Relaxed point defects in Hf2GaAl (P4/mmm)

Each is one defect in a periodic cell, named by the atoms that it adds and removes. Nearby atoms may have rearranged, and its site needn't be the most stable one. Unless it was free, the lattice is the bulk crystal's, which may come from another functional.

One Hf vacancy (Al12Ga12Hf23), relaxed in r2SCAN:
47
Lattice="4.2185 4.2185 -8.2251 -8.437 -4.2185 -4.1125 -8.437 4.2185 4.1125" pbc="T T T"
Hf -6.202 0.103 -10.282
Hf -0.033 2.104 -10.282
Ga -8.413 0.046 -8.229
Ga -4.222 0 -8.194
Al -10.545 2.135 -8.225
Al -6.309 2.115 -8.201
Al -2.127 2.123 -8.194
Ga -4.221 4.195 -8.206
Hf -6.328 0 -6.169
Hf -2.111 0.023 -6.179
Hf -12.646 2.121 -6.171
Hf -8.481 2.151 -6.174
Hf -6.322 4.215 -6.156
Hf -2.116 4.215 -6.17
Hf -10.67 4.322 -6.154
Hf -4.229 2.11 -6.074
Hf 0.043 2.147 -6.136
Ga -8.434 -4.195 -4.132
Al -6.347 -2.115 -4.137
Ga -8.433 0 -4.144
Ga -4.242 -0.046 -4.108
Al -14.712 2.139 -4.119
Al -10.546 2.109 -4.113
Al -6.38 2.08 -4.106
Al -2.109 2.109 -4.113
Ga -8.459 4.238 -4.107
Ga -4.213 4.236 -4.098
Al -6.33 6.36 -4.105
Hf 0.01 2.109 -2.151
Hf -12.622 -2.104 -2.056
Hf -10.423 -0.103 -2.071
Hf -6.454 -0.103 -2.056
Hf -2.102 0.004 -2.055
Hf -12.612 2.067 -2.051
Hf -8.446 2.098 -2.054
Hf -4.261 2.072 -2.089
Hf -6.328 4.219 -2.056
Hf -2.107 4.195 -2.046
Ga -12.656 0 0
Ga -4.219 0 0
Al -10.548 2.083 0
Al -6.326 2.077 -0.008
Al -2.092 2.096 -0.031
Ga -8.443 4.201 -0.015
Ga -4.196 4.199 -0.005
Hf -6.334 4.222 2.043
Hf -8.437 2.109 2.056

One Ga vacancy (Al12Ga11Hf24), relaxed in r2SCAN:
47
Lattice="4.2185 4.2185 -8.2251 -8.437 -4.2185 -4.1125 -8.437 4.2185 4.1125" pbc="T T T"
Ga -4.202 0.002 -8.291
Al -6.304 2.116 -8.259
Al -2.117 2.093 -8.244
Ga -0.046 4.202 -8.211
Hf -6.321 0.011 -6.221
Hf -2.109 0 -6.169
Hf -8.419 2.125 -6.194
Hf -4.219 2.079 -6.19
Hf -10.536 4.225 -6.248
Hf -6.309 4.21 -6.196
Hf -2.129 4.196 -6.167
Hf 2.093 4.208 -6.211
Hf -8.437 -2.093 -6.113
Hf -0.018 2.092 -6.136
Hf -4.221 6.323 -6.094
Al -10.572 -2.086 -4.107
Al -6.291 -2.062 -4.126
Ga -12.643 0.005 -4.109
Ga -4.229 -0.014 -4.101
Ga -8.418 0.066 -4.118
Al -10.531 2.131 -4.139
Al -6.328 2.109 -4.113
Al -2.124 2.088 -4.086
Al 2.109 2.109 -4.113
Ga -8.426 4.233 -4.124
Ga -4.237 4.153 -4.107
Ga -0.013 4.214 -4.116
Al -6.365 6.28 -4.099
Al -2.084 6.304 -4.118
Hf -8.434 -2.104 -2.131
Hf -4.219 -2.109 -2.056
Hf -10.527 0.023 -2.058
Hf -12.638 2.127 -2.089
Hf -2.109 4.219 -2.056
Hf -4.218 6.311 -2.112
Hf -14.748 0.01 -2.014
Hf -6.347 0.009 -2.029
Hf -2.12 -0.006 -1.978
Hf -8.437 2.139 -2.035
Hf -4.237 2.094 -2.032
Hf -6.335 4.208 -2.004
Ga -12.61 0.017 -0.014
Ga -8.437 0 0
Al -10.539 2.125 0.019
Al -6.351 2.102 0.034
Ga -8.454 4.217 0.065
Hf -4.219 2.109 2.056

One Al vacancy (Al11Ga12Hf24), relaxed in r2SCAN:
47
Lattice="4.2185 4.2185 -8.2251 -8.437 -4.2185 -4.1125 -8.437 4.2185 4.1125" pbc="T T T"
Al -2.092 2.11 -8.302
Ga -4.219 0 -8.225
Al -6.338 2.099 -8.229
Ga -8.406 4.193 -8.23
Al -6.345 -2.11 -8.148
Hf -2.092 0.018 -6.199
Hf -8.437 2.109 -6.169
Hf -4.214 2.115 -6.218
Hf 0 2.109 -6.169
Hf -10.546 4.204 -6.244
Hf -6.311 4.24 -6.197
Hf -2.11 4.18 -6.19
Hf -0.026 6.307 -6.165
Hf -8.446 -2.114 -6.074
Hf -6.328 0.014 -6.094
Hf -12.66 2.103 -6.119
Hf 2.092 4.201 -6.139
Ga -12.685 -0.002 -4.076
Ga -8.468 0.026 -4.108
Ga -4.178 0.047 -4.125
Al -10.536 2.119 -4.109
Al -2.118 2.095 -4.098
Al -6.309 2.187 -4.12
Ga -8.43 4.244 -4.143
Ga -4.219 4.219 -4.113
Ga -0.007 4.193 -4.082
Al -2.128 6.25 -4.105
Al -6.319 6.342 -4.127
Ga -4.259 8.39 -4.1
Hf -6.328 0 -2.15
Hf -8.454 -2.121 -2.114
Hf -10.546 0 -2.056
Hf -2.109 0 -2.056
Hf -8.411 2.13 -2.06
Hf -14.765 0 -1.962
Hf -12.639 2.121 -1.999
Hf -4.245 2.115 -2.032
Hf -2.126 4.197 -2.028
Hf -6.327 4.257 -2.035
Ga -8.407 0.002 -0.036
Ga -4.234 -0.02 -0.023
Al -10.486 2.13 -0.016
Al -6.328 2.109 0
Al -2.17 2.089 0.016
Ga -8.422 4.238 0.023
Hf -12.646 2.114 1.961
Hf -8.41 2.103 2.032
